Relaxed structures from a DFT study of the aqueous cleavage of the Si-O bond of Si(OH)3-OSiH3 (a cluster model of SiO2) by OH⁻; 1 further explicit water

They can include metastable forms and fragments. Learned potentials proposed many of the starting structures.

The reactants' complex (9 H, 6 O and 2 Si atoms, charge -1, singlet), relaxed in B3LYP-D4 in a continuum of water:
17
pbc="F F F"
O -1.299 1.677 0.531
Si -1.342 0.032 0.691
O -0.24 -0.604 1.629
O -2.916 -0.187 1.177
O -1.237 -0.597 -0.855
Si -0.209 -1.595 -1.655
O 1.291 2.438 -0.041
O 2.188 0.194 1.206
H -0.408 2.036 0.299
H 1.247 -0.165 1.377
H -3.16 -1.086 1.439
H 1.175 -1.055 -1.654
H -0.68 -1.708 -3.056
H -0.188 -2.949 -1.043
H 1.468 2.368 -0.991
H 1.719 1.635 0.36
H 2.59 -0.433 0.586

An intermediate (9 H, 6 O and 2 Si atoms, charge -1, singlet), relaxed in B3LYP-D4 in a continuum of water:
17
pbc="F F F"
O -0.296 -1.655 1.225
Si -0.487 -0.073 0.444
O 1.197 0.098 0.437
O -1.282 -0.806 -0.862
O -0.633 1.524 -0.327
Si 0.42 2.597 -0.938
O -1.432 0.456 1.748
O 1.235 -3.471 -0.045
H -1.14 -2.073 1.444
H 1.66 -0.657 0.827
H -1.547 -0.149 -1.521
H -0.351 3.716 -1.548
H 1.285 2.024 -2.008
H 1.316 3.191 0.093
H -1.725 1.369 1.617
H 0.649 -2.803 0.404
H 1.131 -3.289 -0.99
